Relaxed structures from a DFT study of an O vacancy in amorphous In-Zn oxide (In:Zn = 2:1)

They can include metastable forms and reference structures, such as a clean host or a free molecule. Learned potentials proposed many of the starting structures, and made any amorphous part.

A periodic cell (In48O95Zn24, charge +2), relaxed in r2SCAN:
167
Lattice="13.0018 0 0 0 13.0018 0 0 0 13.0018" pbc="T T T"
O 3.989 3.896 0.025
O 6.826 5.267 0.028
O 6.824 12.903 0.087
O 4.583 7.364 0.17
In 8.838 4.74 0.277
Zn 2.722 2.627 0.726
Zn 12.663 3.844 0.719
O 2.193 6.109 0.966
O 7.717 2.881 1.054
O 9.67 12.45 1.134
In 5.671 3.455 1.243
Zn 5.976 6.537 1.207
Zn 0.294 6.62 1.211
O 4.487 1.614 1.335
In 2.905 8.146 1.345
O 11.015 3.122 1.56
O 12.026 10.577 1.646
Zn 9.994 10.467 1.69
O 0.136 0.773 1.807
In 10.83 1.106 1.829
O 4.637 9.471 1.786
Zn 4.453 11.372 1.905
In 7.742 12.57 2.003
O 9.358 5.145 2.233
O 12.939 5.067 2.23
O 4.867 5.136 2.308
O 0.971 8.075 2.443
O 2.43 3.006 2.724
In 2.791 5.153 2.714
O 3.065 12.371 2.675
O 6.813 7.296 2.765
O 10.258 8.684 2.825
Zn 12.67 12.152 2.811
O 5.971 12.073 2.872
O 8.751 1.137 3.008
In 8.333 3.222 3.142
In 12.299 9.078 3.099
O 3.551 7.307 3.178
In 3.703 1.28 3.329
Zn 0.737 1.944 3.292
In 11.214 4.496 3.251
O 8.901 11.133 3.295
O 6.277 3.24 3.45
In 8.957 6.935 3.39
In 5.245 8.577 3.589
O 11.407 0.38 3.776
O 0.344 10.792 3.983
In 5.955 5.417 4.061
O 7.938 5.262 4.405
In 1.915 7.902 4.424
O 3.087 9.689 4.442
O 1.832 0.835 4.532
O 12.682 3.203 4.494
O 9.917 3.288 4.521
Zn 9.536 9.799 4.545
In 2.26 11.657 4.469
In 9.538 12.778 4.497
O 10.619 5.992 4.684
O 2.309 5.679 4.751
In 5.939 11.916 4.908
O 8.717 8.214 5.043
O 12.815 8.303 5.025
O 4.91 1.223 5.057
O 5.456 7.156 5.25
O 5.919 9.744 5.292
Zn 5.965 2.785 5.353
In 0.915 4.464 5.6
O 7.701 12.605 5.585
O 10.783 10.955 5.742
O 4.053 11.84 5.846
In 11.274 2.35 5.859
O 5.163 4.562 5.947
In 9.178 4.768 5.972
Zn 11.467 7.151 5.96
In 12.822 10.269 6.021
In 7.131 7.959 6.248
O 9.882 0.901 6.291
In 3.943 6.207 6.423
In 3.994 9.773 6.355
O 1.249 11.735 6.442
O 2.745 7.963 6.473
In 1.341 0.84 6.575
O 1.739 2.949 6.629
O 7.472 3.083 6.597
Zn 4.299 0.548 6.809
O 12.982 5.905 6.789
In 7.892 1.012 7.122
O 7.962 6.109 7.161
O 12.366 1.065 7.283
O 10.633 3.882 7.271
In 10.935 12.375 7.34
O 10.633 7.517 7.648
O 0.207 9.121 7.695
In 6.366 4.721 7.809
O 5.95 0.309 7.866
In 1.211 7.312 7.856
O 2.882 1.024 8.041
O 2.69 5.524 8.021
O 7.771 8.917 8.008
O 5.289 6.862 8.182
O 4.695 10.102 8.283
O 9.029 12.347 8.277
In 2.704 3.378 8.393
In 12.001 5.075 8.486
Zn 8.219 10.702 8.484
O 4.906 3.363 8.631
O 11.584 11.123 8.847
In 8.952 6.957 8.89
In 11.626 8.833 9.015
Zn 12.554 1.91 9.128
Zn 5.46 11.776 9.056
O 7.968 1.837 9.167
O 0.404 3.663 9.212
In 6.143 8.705 9.374
In 5.875 1.73 9.481
In 9.176 3.558 9.548
O 2.362 8.095 9.453
O 7.525 4.811 9.556
O 12.745 6.813 9.633
Zn 3.291 9.779 9.642
Zn 9.449 0.56 9.731
O 10.277 5.347 9.667
In 3.733 6.51 9.665
O 10.717 2.04 9.783
O 6.91 10.789 9.948
In 0.217 11.465 10.043
In 2.652 0.614 10.123
O 0.507 0.579 10.218
O 2.335 11.346 10.175
O 10.169 8.125 10.332
O 4.735 0.102 10.353
O 2.788 2.778 10.405
O 7.497 7.5 10.506
O 12.885 9.448 10.688
O 4.615 8.809 10.764
O 4.876 5.412 10.907
Zn 4.434 3.545 11.147
Zn 1.1 4.038 11.095
O 2.12 5.816 11.122
Zn 6.756 5.752 11.117
In 1.13 7.698 11.164
In 11.233 6.331 11.353
O 8.793 12.924 11.377
O 5.922 2.187 11.6
Zn 11.076 2.688 11.698
O 9.154 3.263 11.746
Zn 7.446 11.491 11.72
O 12.064 4.414 11.881
In 8.867 8.506 11.941
O 2.613 0.358 12.33
In 7.876 1.655 12.327
In 2.4 11.169 12.336
O 0.298 11.633 12.27
Zn 10.332 12.209 12.351
Zn 3.556 5.748 12.545
In 4.814 0.421 12.564
O 11.351 0.948 12.554
O 9.56 6.603 12.589
O 10.23 10.155 12.59
In 0.455 0.754 12.663
O 12.543 7.516 12.665
O 1.935 9.149 12.726
In 5.335 9.28 12.683
In 12.334 9.723 12.736
O 7.358 9.761 12.676
O 1.038 2.812 12.787
O 4.427 11.277 12.85

A periodic cell (In48O95Zn24, charge +2), relaxed in HSE06:
167
Lattice="13.0018 0 0 0 13.0018 0 0 0 13.0018" pbc="T T T"
O 6.835 5.302 0.005
O 4.001 3.898 0.053
O 6.809 12.909 0.089
O 4.583 7.376 0.181
In 8.816 4.769 0.273
Zn 2.703 2.654 0.741
Zn 12.63 3.841 0.708
O 7.676 2.899 1.044
O 2.211 6.107 1.009
O 9.67 12.44 1.141
Zn 5.978 6.531 1.207
Zn 0.312 6.635 1.219
O 4.47 1.605 1.347
In 5.649 3.438 1.293
In 2.917 8.145 1.362
O 11.001 3.101 1.583
O 12.042 10.552 1.632
Zn 10.014 10.462 1.706
O 0.139 0.77 1.807
In 10.837 1.093 1.815
O 4.641 9.467 1.798
Zn 4.457 11.372 1.919
In 7.745 12.563 1.992
O 9.338 5.142 2.233
O 12.88 5.08 2.197
O 4.881 5.133 2.342
O 0.992 8.08 2.456
O 2.429 3.017 2.736
In 2.819 5.161 2.742
O 3.076 12.365 2.716
O 6.826 7.292 2.764
Zn 12.663 12.144 2.808
O 10.293 8.688 2.853
O 5.998 12.049 2.867
O 8.736 1.142 2.975
In 8.357 3.221 3.111
In 12.331 9.086 3.104
O 3.568 7.323 3.202
In 3.665 1.277 3.339
Zn 0.721 1.95 3.305
In 11.205 4.498 3.25
O 8.913 11.147 3.307
In 8.975 6.944 3.403
O 6.326 3.277 3.457
In 5.279 8.561 3.579
O 11.38 0.363 3.745
O 0.339 10.798 3.989
In 5.986 5.434 4.074
O 7.955 5.317 4.435
In 1.929 7.895 4.439
O 1.81 0.837 4.544
O 12.674 3.218 4.516
O 9.907 3.294 4.513
O 3.04 9.696 4.486
In 2.251 11.659 4.489
In 9.512 12.813 4.474
Zn 9.568 9.815 4.559
O 2.288 5.674 4.744
O 10.629 5.993 4.682
In 5.949 11.897 4.891
O 4.876 1.259 5.041
O 8.708 8.238 5.024
O 12.841 8.306 5.026
Zn 5.962 2.794 5.34
O 5.481 7.163 5.266
O 5.91 9.744 5.258
In 0.918 4.463 5.62
O 7.681 12.646 5.564
O 10.82 10.935 5.766
O 4.077 11.839 5.832
In 11.26 2.363 5.864
O 5.181 4.586 5.947
In 9.19 4.776 5.967
Zn 11.494 7.145 5.962
In 12.844 10.259 6.029
In 7.161 7.936 6.243
O 9.885 0.896 6.272
In 4.013 9.771 6.338
O 1.24 11.746 6.439
In 3.978 6.219 6.452
O 2.766 7.941 6.482
In 1.329 0.842 6.582
O 1.723 2.949 6.65
O 7.471 3.075 6.591
Zn 4.309 0.545 6.796
O 12.995 5.899 6.814
In 7.894 1.017 7.118
O 10.663 3.908 7.231
O 7.982 6.101 7.188
O 12.353 1.066 7.271
In 10.941 12.369 7.324
O 10.637 7.566 7.637
O 0.227 9.103 7.692
In 6.384 4.692 7.801
O 5.956 0.308 7.865
In 1.226 7.305 7.856
O 2.875 1.012 8.031
O 2.701 5.501 8.017
O 7.745 8.925 7.987
O 5.279 6.842 8.207
O 4.686 10.09 8.266
O 9.049 12.349 8.264
In 2.732 3.359 8.383
In 12.002 5.063 8.497
Zn 8.209 10.712 8.476
O 4.912 3.336 8.597
O 11.617 11.127 8.829
In 8.984 6.992 8.871
In 11.651 8.837 9.013
Zn 12.535 1.9 9.128
Zn 5.445 11.771 9.051
O 7.956 1.841 9.155
O 0.379 3.656 9.223
In 6.141 8.699 9.366
In 5.867 1.72 9.471
O 2.367 8.062 9.465
In 9.15 3.565 9.598
O 7.478 4.748 9.567
O 10.259 5.353 9.646
O 12.735 6.806 9.64
Zn 3.291 9.755 9.628
Zn 9.417 0.569 9.729
In 3.715 6.47 9.662
O 10.692 2.057 9.786
O 6.909 10.796 9.93
In 0.225 11.465 10.043
In 2.646 0.612 10.115
O 0.513 0.569 10.205
O 2.333 11.33 10.169
O 4.72 0.103 10.347
O 10.182 8.142 10.324
O 2.798 2.773 10.387
O 7.519 7.496 10.461
O 12.895 9.45 10.687
O 4.641 8.842 10.764
O 4.854 5.406 10.915
Zn 1.085 4.037 11.09
O 2.108 5.818 11.144
Zn 6.738 5.762 11.091
Zn 4.43 3.536 11.174
In 1.129 7.698 11.17
In 11.235 6.334 11.342
O 8.776 12.946 11.388
O 5.905 2.163 11.582
Zn 11.057 2.677 11.702
Zn 7.434 11.491 11.711
O 9.136 3.263 11.774
O 12.038 4.416 11.875
In 8.867 8.5 11.918
O 2.607 0.34 12.314
In 7.84 1.667 12.335
In 2.4 11.151 12.314
O 0.307 11.624 12.263
Zn 10.31 12.213 12.355
In 4.796 0.416 12.565
O 11.365 0.939 12.558
Zn 3.553 5.753 12.56
O 9.566 6.609 12.568
O 7.345 9.739 12.637
O 10.223 10.149 12.587
In 0.463 0.74 12.672
O 12.549 7.524 12.658
O 1.972 9.134 12.722
In 5.321 9.287 12.688
In 12.314 9.721 12.717
O 1.023 2.802 12.785
O 4.41 11.28 12.866

A periodic cell (In48O95Zn24, charge +2), relaxed in r2SCAN:
167
Lattice="13.0018 0 0 0 13.0018 0 0 0 13.0018" pbc="T T T"
O 3.973 3.911 0.041
O 6.828 12.886 0.047
O 6.82 5.256 0.071
O 4.577 7.372 0.186
In 8.835 4.726 0.33
Zn 12.591 3.84 0.727
Zn 2.703 2.663 0.753
O 7.682 2.83 1.029
O 2.189 6.112 1.009
O 9.691 12.412 1.111
In 5.677 3.489 1.228
Zn 0.293 6.63 1.24
Zn 5.982 6.563 1.222
O 4.492 1.647 1.362
In 2.906 8.158 1.373
O 10.892 3.136 1.58
Zn 10.021 10.454 1.691
O 12.054 10.59 1.664
O 0.134 0.799 1.806
In 10.851 1.082 1.792
O 4.628 9.489 1.781
Zn 4.439 11.388 1.903
In 7.756 12.509 1.954
O 12.839 5.077 2.207
O 4.886 5.137 2.336
O 9.177 5.115 2.365
O 0.976 8.079 2.474
O 2.409 3.035 2.745
O 3.053 12.38 2.69
In 2.822 5.175 2.752
O 6.825 7.341 2.767
O 10.274 8.69 2.791
O 5.965 12.127 2.826
Zn 12.692 12.172 2.828
O 8.781 1.068 2.953
In 8.398 3.09 3.046
In 12.308 9.095 3.124
O 3.573 7.321 3.203
In 3.668 1.294 3.334
Zn 0.71 1.971 3.309
In 11.156 4.515 3.279
O 8.921 11.148 3.295
In 8.995 7.024 3.442
O 6.435 3.401 3.526
In 5.265 8.623 3.593
O 11.418 0.416 3.769
O 0.35 10.811 4.003
In 5.996 5.488 4.068
O 1.812 0.856 4.535
O 12.636 3.235 4.495
In 1.925 7.919 4.452
O 3.079 9.707 4.456
In 2.265 11.671 4.501
In 9.556 12.802 4.499
O 9.833 3.311 4.556
Zn 9.538 9.896 4.598
O 10.622 5.997 4.696
O 2.283 5.699 4.766
O 7.851 5.811 4.809
In 5.931 11.966 4.867
O 4.907 1.288 5.04
O 12.808 8.324 5.053
O 8.888 8.293 5.153
O 5.94 9.838 5.202
O 5.432 7.248 5.304
Zn 5.972 2.837 5.371
O 7.69 12.686 5.53
In 0.87 4.501 5.61
O 10.815 11.016 5.75
O 4.054 11.877 5.845
In 11.263 2.375 5.88
O 5.187 4.613 5.956
In 9.115 4.725 6.023
Zn 11.427 7.184 5.973
In 12.835 10.286 6.042
In 7.284 7.691 6.211
O 9.882 0.919 6.301
In 4.08 9.774 6.322
In 3.946 6.226 6.448
O 2.752 7.981 6.494
O 1.236 11.769 6.463
In 1.326 0.864 6.581
O 1.682 2.975 6.635
O 7.48 3.116 6.631
Zn 4.298 0.584 6.803
O 12.954 5.937 6.814
In 7.884 1.016 7.122
O 12.357 1.087 7.301
O 10.641 3.899 7.277
O 8.02 6.014 7.412
In 10.944 12.398 7.36
O 10.657 7.585 7.683
O 0.232 9.165 7.732
O 5.943 0.328 7.857
In 6.323 4.713 7.893
In 1.206 7.335 7.86
O 2.868 1.051 8.038
O 2.666 5.534 8.031
O 7.763 8.847 7.977
O 5.281 6.805 8.229
O 9.011 12.307 8.241
O 4.71 10.094 8.273
In 2.657 3.388 8.404
Zn 8.21 10.647 8.419
In 11.976 5.096 8.51
O 4.843 3.333 8.606
In 9.012 7.059 8.945
O 11.576 11.155 8.891
Zn 5.477 11.779 9.042
Zn 12.544 1.923 9.143
In 11.654 8.87 9.056
O 7.973 1.788 9.172
O 0.381 3.682 9.232
In 6.146 8.665 9.353
In 5.878 1.755 9.484
O 2.355 8.097 9.474
In 9.139 3.554 9.578
Zn 3.301 9.78 9.625
Zn 9.447 0.52 9.703
O 7.339 4.537 9.711
O 10.229 5.358 9.691
In 3.705 6.499 9.688
O 12.725 6.822 9.661
O 10.696 2.031 9.78
O 6.924 10.761 9.911
In 2.668 0.623 10.12
In 0.234 11.484 10.052
O 0.518 0.599 10.231
O 2.349 11.353 10.177
O 4.747 0.106 10.345
O 2.76 2.79 10.423
O 10.2 8.151 10.399
O 7.509 7.464 10.53
O 12.909 9.468 10.711
O 4.628 8.81 10.755
O 4.846 5.421 10.945
Zn 1.084 4.04 11.119
Zn 6.74 5.721 11.146
Zn 4.411 3.549 11.158
O 2.096 5.817 11.151
In 1.125 7.703 11.183
In 11.229 6.328 11.383
O 8.81 12.9 11.361
O 5.896 2.188 11.615
Zn 11.064 2.672 11.683
Zn 7.445 11.476 11.676
O 9.159 3.258 11.78
O 12.04 4.404 11.884
In 8.867 8.49 11.993
O 2.623 0.371 12.333
In 7.869 1.639 12.287
In 2.406 11.175 12.336
O 0.309 11.649 12.28
Zn 10.343 12.182 12.33
In 4.814 0.437 12.576
O 11.357 0.945 12.557
Zn 3.537 5.762 12.569
O 10.25 10.133 12.608
In 0.47 0.767 12.657
O 9.571 6.585 12.653
O 12.546 7.519 12.683
In 5.326 9.287 12.679
O 7.355 9.764 12.678
O 1.01 2.831 12.82
O 1.926 9.159 12.752
In 12.359 9.727 12.759
O 4.427 11.289 12.847

A periodic cell (In48O95Zn24, charge +2), relaxed in HSE06:
167
Lattice="13.0018 0 0 0 13.0018 0 0 0 13.0018" pbc="T T T"
O 6.814 12.891 0.049
O 3.986 3.916 0.067
O 6.822 5.277 0.058
O 4.578 7.387 0.195
In 8.813 4.758 0.326
Zn 12.567 3.836 0.72
Zn 2.689 2.686 0.764
O 7.649 2.851 1.025
O 2.209 6.115 1.049
O 9.689 12.414 1.119
Zn 0.312 6.645 1.247
Zn 5.973 6.554 1.223
In 5.659 3.479 1.276
O 4.479 1.642 1.366
In 2.92 8.16 1.392
O 10.882 3.118 1.608
O 12.067 10.568 1.646
Zn 10.037 10.454 1.707
O 0.132 0.797 1.809
In 10.852 1.077 1.787
O 4.639 9.487 1.795
Zn 4.441 11.388 1.921
In 7.757 12.512 1.947
O 12.793 5.09 2.177
O 4.891 5.134 2.371
O 9.188 5.129 2.352
O 0.996 8.084 2.484
O 3.063 12.38 2.73
O 2.414 3.042 2.753
In 2.841 5.18 2.775
O 6.835 7.315 2.769
O 10.309 8.701 2.833
O 5.978 12.141 2.817
Zn 12.671 12.167 2.824
O 8.759 1.083 2.928
In 8.421 3.104 3.018
In 12.342 9.105 3.127
O 3.593 7.347 3.231
In 3.645 1.294 3.34
Zn 0.704 1.975 3.319
In 11.157 4.523 3.282
O 8.926 11.167 3.301
O 6.473 3.428 3.522
In 9.014 7.029 3.458
In 5.31 8.604 3.583
O 11.383 0.401 3.746
O 0.328 10.824 4.01
In 6.026 5.502 4.078
O 12.636 3.247 4.513
O 9.836 3.315 4.543
In 1.936 7.908 4.466
O 2.991 9.724 4.516
In 2.24 11.685 4.517
In 9.519 12.834 4.477
O 1.796 0.864 4.552
Zn 9.579 9.909 4.605
O 10.626 6.006 4.694
O 2.262 5.692 4.751
O 7.878 5.806 4.82
In 5.918 11.982 4.845
O 4.883 1.323 5.027
O 8.801 8.337 5.093
O 12.833 8.323 5.051
O 5.882 9.876 5.144
Zn 5.979 2.851 5.35
O 5.473 7.258 5.323
O 7.661 12.725 5.514
In 0.883 4.494 5.628
O 10.843 10.985 5.776
O 4.054 11.896 5.833
In 11.256 2.376 5.875
O 5.209 4.635 5.958
In 9.127 4.71 6.022
Zn 11.47 7.164 5.981
In 12.853 10.27 6.05
In 7.319 7.647 6.232
O 9.883 0.911 6.282
In 4.076 9.793 6.301
In 3.992 6.244 6.478
O 2.775 7.952 6.502
O 1.212 11.782 6.462
In 1.315 0.866 6.593
O 7.487 3.11 6.622
O 1.674 2.974 6.66
Zn 4.305 0.594 6.794
O 12.977 5.924 6.838
In 7.887 1.02 7.118
O 10.681 3.917 7.234
O 12.342 1.085 7.289
In 10.949 12.388 7.342
O 8.041 5.991 7.423
O 10.649 7.616 7.668
O 0.244 9.132 7.724
O 5.947 0.326 7.856
In 6.342 4.686 7.891
In 1.229 7.322 7.86
O 2.861 1.044 8.034
O 2.689 5.511 8.028
O 7.751 8.841 7.968
O 4.7 10.081 8.25
O 9.031 12.31 8.232
O 5.285 6.782 8.253
In 2.687 3.371 8.399
Zn 8.21 10.649 8.413
In 11.987 5.075 8.52
O 4.862 3.307 8.582
In 9.032 7.059 8.938
O 11.61 11.149 8.863
In 11.671 8.859 9.048
Zn 5.462 11.77 9.032
Zn 12.525 1.91 9.143
O 7.957 1.804 9.157
O 0.366 3.667 9.246
In 6.15 8.665 9.348
In 5.867 1.733 9.478
O 2.363 8.065 9.484
In 9.119 3.56 9.631
Zn 3.303 9.758 9.609
Zn 9.414 0.534 9.701
O 7.332 4.539 9.712
O 10.232 5.349 9.677
In 3.694 6.463 9.686
O 12.719 6.811 9.668
O 10.673 2.048 9.786
O 6.927 10.771 9.89
In 0.237 11.479 10.05
In 2.66 0.619 10.116
O 0.521 0.584 10.218
O 2.342 11.334 10.168
O 4.729 0.098 10.339
O 2.778 2.783 10.408
O 10.209 8.154 10.386
O 7.524 7.469 10.503
O 12.912 9.464 10.708
O 4.655 8.845 10.753
O 4.83 5.416 10.952
Zn 1.075 4.036 11.116
Zn 6.724 5.741 11.132
Zn 4.414 3.541 11.187
O 2.089 5.821 11.17
In 1.125 7.704 11.187
In 11.235 6.328 11.376
O 8.793 12.925 11.371
O 5.884 2.161 11.594
Zn 11.047 2.664 11.69
Zn 7.435 11.477 11.666
O 9.14 3.256 11.808
O 12.019 4.404 11.886
In 8.867 8.489 11.967
O 2.615 0.352 12.318
In 7.835 1.649 12.303
In 2.403 11.155 12.312
O 0.315 11.637 12.27
Zn 10.321 12.193 12.337
In 4.797 0.428 12.577
O 11.372 0.94 12.563
Zn 3.534 5.767 12.583
O 9.571 6.59 12.624
O 7.343 9.746 12.641
O 10.239 10.129 12.604
In 0.475 0.751 12.669
O 12.551 7.526 12.677
O 1.966 9.142 12.745
In 5.314 9.297 12.683
In 12.335 9.725 12.739
O 0.999 2.817 12.818
O 4.407 11.29 12.864

A periodic cell (In48O95Zn24, charge +2), relaxed in r2SCAN:
167
Lattice="13.0018 0 0 0 13.0018 0 0 0 13.0018" pbc="T T T"
O 6.805 5.325 0.049
O 6.812 12.995 0.012
O 3.953 4.018 0.063
In 8.826 4.838 0.163
O 4.606 7.432 0.28
Zn 2.688 2.729 0.702
Zn 12.594 3.811 0.752
O 7.751 2.934 0.901
O 2.216 6.188 1.014
In 5.696 3.461 1.129
O 4.399 1.685 1.333
Zn 5.999 6.523 1.318
Zn 0.319 6.656 1.258
In 2.906 8.245 1.394
O 9.667 12.152 1.355
Zn 10.087 10.262 1.611
O 10.957 3.114 1.663
O 12.124 10.597 1.671
O 0.061 0.805 1.832
In 10.8 1.078 1.825
O 4.693 9.549 1.895
In 7.696 12.581 1.883
Zn 4.493 11.446 2.001
O 9.382 5.251 2.14
O 12.878 5.093 2.193
O 4.99 5.068 2.467
O 0.967 8.122 2.491
O 7.008 7.552 2.567
O 2.966 12.387 2.58
O 2.306 3.095 2.688
In 2.882 5.2 2.722
O 8.739 1.173 2.825
In 8.474 3.325 2.936
Zn 12.659 12.216 2.892
O 5.942 12.424 2.947
O 10.249 8.885 2.958
O 3.547 7.33 3.179
In 12.338 9.171 3.196
In 3.454 1.331 3.26
Zn 0.626 2.048 3.271
O 6.428 3.017 3.31
In 11.218 4.549 3.292
In 8.871 6.939 3.427
In 5.341 8.383 3.558
O 11.307 0.411 3.826
O 8.374 11.25 3.929
O 0.327 10.883 4.072
Zn 6.239 1.456 4.319
In 5.892 4.836 4.363
O 7.911 5.143 4.367
In 2.306 11.686 4.427
In 9.378 0.002 4.491
O 1.633 0.803 4.487
O 9.892 3.245 4.508
O 12.671 3.285 4.495
In 1.933 7.903 4.46
O 3.027 9.725 4.474
O 10.567 6.031 4.673
Zn 9.551 9.843 4.693
O 2.339 5.687 4.768
In 6.37 11.525 4.817
O 4.484 1.646 5.005
O 5.552 6.908 5.132
O 8.72 8.203 5.084
O 12.847 8.345 5.088
O 5.905 9.541 5.309
O 7.343 0.336 5.406
In 0.927 4.496 5.642
O 4.388 11.889 5.644
In 11.307 2.318 5.83
O 10.859 10.884 5.831
Zn 11.463 7.171 5.949
In 9.179 4.709 6.004
In 12.922 10.325 6.108
In 7.098 7.845 6.243
O 9.818 0.913 6.338
O 5.109 4.475 6.251
In 3.967 9.914 6.345
In 4.004 6.242 6.452
O 2.817 7.999 6.479
O 1.515 11.68 6.476
Zn 4.413 0.601 6.642
In 1.399 0.82 6.583
O 1.654 2.942 6.68
O 0.026 5.995 6.785
O 10.839 3.949 7.126
O 12.381 1.011 7.226
O 7.968 6.076 7.17
In 7.899 1.091 7.333
O 8.008 3.239 7.344
In 10.881 12.373 7.334
O 10.705 7.43 7.703
In 1.268 7.369 7.813
O 0.236 9.15 7.769
O 5.949 0.426 7.895
In 6.379 4.71 7.927
O 2.977 1.039 8.009
O 2.671 5.552 8.02
O 7.674 8.873 7.959
O 5.265 6.938 8.207
O 4.646 10.195 8.284
O 8.97 12.281 8.295
In 2.726 3.39 8.37
In 11.934 5.199 8.445
In 8.89 7.077 8.844
O 11.633 11.18 8.819
O 4.855 3.466 8.868
Zn 8.571 10.438 8.882
In 11.605 8.887 9.03
Zn 5.532 11.825 9.027
Zn 12.511 1.971 9.055
O 0.301 3.742 9.209
In 9.055 3.57 9.41
In 6.094 8.769 9.355
O 2.346 8.123 9.476
In 5.745 1.748 9.57
O 10.186 5.42 9.643
O 7.844 1.719 9.677
O 10.639 2.022 9.69
O 7.441 4.852 9.693
In 3.698 6.522 9.655
Zn 3.281 9.828 9.666
Zn 9.463 0.459 9.781
O 12.593 6.877 9.76
O 9.675 9.011 9.851
O 6.926 10.812 9.949
In 2.619 0.63 10.096
In 0.189 11.511 10.088
O 0.464 0.641 10.203
O 2.301 11.378 10.206
O 4.702 0.086 10.386
O 2.701 2.806 10.405
O 7.472 7.568 10.521
O 12.851 9.471 10.713
O 4.618 8.918 10.819
O 4.819 5.539 10.989
Zn 4.347 3.651 11.138
Zn 1.063 4.012 11.065
O 2.066 5.829 11.13
Zn 6.702 5.868 11.162
In 1.096 7.71 11.161
In 11.313 6.167 11.392
O 8.89 12.852 11.475
Zn 11.003 2.608 11.614
O 5.768 2.269 11.71
O 9.184 3.362 11.669
Zn 7.405 11.55 11.693
In 8.873 8.641 11.816
O 12.037 4.294 11.897
In 7.839 1.746 12.086
O 2.576 0.391 12.316
O 0.287 11.68 12.284
O 9.586 6.714 12.381
In 2.415 11.227 12.366
Zn 10.338 12.107 12.483
In 4.758 0.47 12.594
O 11.273 0.918 12.634
Zn 3.527 5.869 12.563
O 10.343 10.066 12.602
In 0.424 0.777 12.68
O 12.553 7.485 12.684
O 7.397 9.857 12.717
O 0.993 2.814 12.808
O 1.862 9.22 12.786
In 5.381 9.329 12.752
In 12.481 9.71 12.802
O 4.428 11.323 12.934

A periodic cell (In48O95Zn24, charge +2), relaxed in HSE06:
167
Lattice="13.0018 0 0 0 13.0018 0 0 0 13.0018" pbc="T T T"
O 6.802 5.345 0.025
O 3.954 4.004 0.075
In 8.797 4.858 0.159
O 4.598 7.431 0.259
Zn 2.665 2.745 0.721
Zn 12.568 3.802 0.751
O 7.694 2.935 0.898
O 2.227 6.171 1.047
In 5.671 3.458 1.161
O 4.404 1.676 1.343
Zn 5.998 6.534 1.296
Zn 0.33 6.657 1.269
In 2.91 8.225 1.39
O 9.623 12.132 1.37
Zn 10.094 10.25 1.619
O 10.945 3.092 1.699
O 12.13 10.573 1.66
O 0.074 0.803 1.833
In 10.812 1.063 1.818
In 7.674 12.653 1.833
O 4.669 9.521 1.868
Zn 4.481 11.42 1.986
O 9.364 5.237 2.133
O 12.838 5.092 2.177
O 4.987 5.07 2.47
O 0.986 8.121 2.498
O 7.008 7.522 2.586
O 2.994 12.386 2.626
O 2.318 3.092 2.7
In 2.891 5.198 2.747
O 8.741 1.192 2.79
In 8.496 3.328 2.911
Zn 12.659 12.196 2.88
O 5.99 12.285 2.885
O 10.282 8.888 2.98
O 3.568 7.338 3.187
In 12.365 9.171 3.198
In 3.458 1.325 3.269
Zn 0.626 2.042 3.295
In 11.22 4.537 3.303
O 6.469 3.085 3.353
In 8.898 6.947 3.429
In 5.356 8.403 3.54
O 11.281 0.361 3.777
O 0.342 10.874 4.066
O 8.412 11.268 4.077
In 5.938 4.943 4.337
O 7.944 5.204 4.391
In 2.305 11.688 4.446
In 9.358 0.056 4.469
O 1.638 0.807 4.499
Zn 6.233 1.653 4.509
O 9.88 3.25 4.516
O 12.665 3.286 4.53
In 1.96 7.9 4.456
O 3.019 9.733 4.503
O 10.593 6.027 4.662
Zn 9.587 9.85 4.74
O 2.315 5.683 4.755
In 6.394 11.566 4.8
O 4.44 1.643 5.028
O 5.559 6.957 5.149
O 8.757 8.192 5.086
O 12.887 8.339 5.084
O 5.935 9.563 5.265
O 7.333 0.407 5.402
O 4.422 11.88 5.643
In 0.931 4.5 5.662
In 11.286 2.356 5.872
Zn 11.495 7.163 5.944
O 10.924 10.838 5.892
In 9.185 4.73 6.006
In 12.961 10.307 6.108
O 5.164 4.517 6.213
In 7.133 7.857 6.22
O 9.835 0.901 6.323
In 4.031 9.9 6.313
In 4.046 6.254 6.485
O 2.845 7.984 6.468
O 1.494 11.707 6.465
In 1.378 0.834 6.58
Zn 4.406 0.566 6.661
O 1.638 2.951 6.707
O 0.044 5.99 6.817
O 10.837 3.993 7.12
O 12.37 1.029 7.226
O 7.971 6.08 7.189
In 7.923 1.079 7.343
O 8.031 3.221 7.341
In 10.903 12.364 7.321
O 10.726 7.437 7.704
In 1.296 7.375 7.782
O 0.246 9.132 7.768
O 5.971 0.416 7.894
In 6.404 4.673 7.908
O 7.664 8.877 7.939
O 2.956 1.023 7.999
O 2.693 5.533 8.009
O 5.244 6.942 8.237
In 2.777 3.37 8.341
O 4.641 10.18 8.261
O 8.999 12.298 8.289
In 11.916 5.223 8.466
O 4.871 3.417 8.793
In 8.915 7.109 8.818
O 11.651 11.194 8.826
Zn 8.566 10.447 8.862
In 11.619 8.897 9.029
Zn 5.523 11.812 9.02
Zn 12.496 1.975 9.07
O 0.236 3.76 9.236
In 6.096 8.756 9.341
In 9.043 3.572 9.433
O 2.33 8.094 9.476
In 5.742 1.731 9.557
O 10.152 5.429 9.641
Zn 3.271 9.806 9.634
O 7.833 1.715 9.686
O 10.617 2.035 9.705
O 7.383 4.759 9.703
In 3.677 6.503 9.656
Zn 9.452 0.462 9.798
O 12.546 6.882 9.8
O 9.682 9.02 9.834
O 6.928 10.809 9.926
In 2.607 0.629 10.086
In 0.19 11.515 10.095
O 0.467 0.635 10.2
O 2.292 11.363 10.193
O 4.679 0.085 10.365
O 2.703 2.808 10.366
O 7.49 7.547 10.472
O 12.85 9.475 10.715
O 4.628 8.932 10.796
O 4.793 5.515 10.973
Zn 4.334 3.635 11.15
Zn 1.049 4.012 11.051
O 2.05 5.838 11.145
Zn 6.681 5.859 11.124
In 1.073 7.705 11.158
In 11.295 6.166 11.407
O 8.876 12.861 11.491
Zn 10.977 2.604 11.631
O 5.734 2.247 11.678
O 9.16 3.361 11.698
Zn 7.395 11.544 11.678
In 8.865 8.634 11.787
O 11.997 4.299 11.918
In 7.797 1.767 12.069
O 2.569 0.375 12.3
In 2.41 11.207 12.335
O 0.295 11.673 12.282
O 9.576 6.723 12.38
Zn 10.307 12.099 12.504
In 4.732 0.47 12.583
Zn 3.517 5.856 12.567
O 10.332 10.051 12.604
In 0.427 0.765 12.691
O 11.278 0.906 12.652
O 12.552 7.489 12.693
In 5.354 9.328 12.729
O 7.369 9.824 12.662
O 0.977 2.803 12.8
O 1.873 9.208 12.78
In 12.47 9.703 12.791
O 4.406 11.32 12.921
O 6.784 0.013 12.978
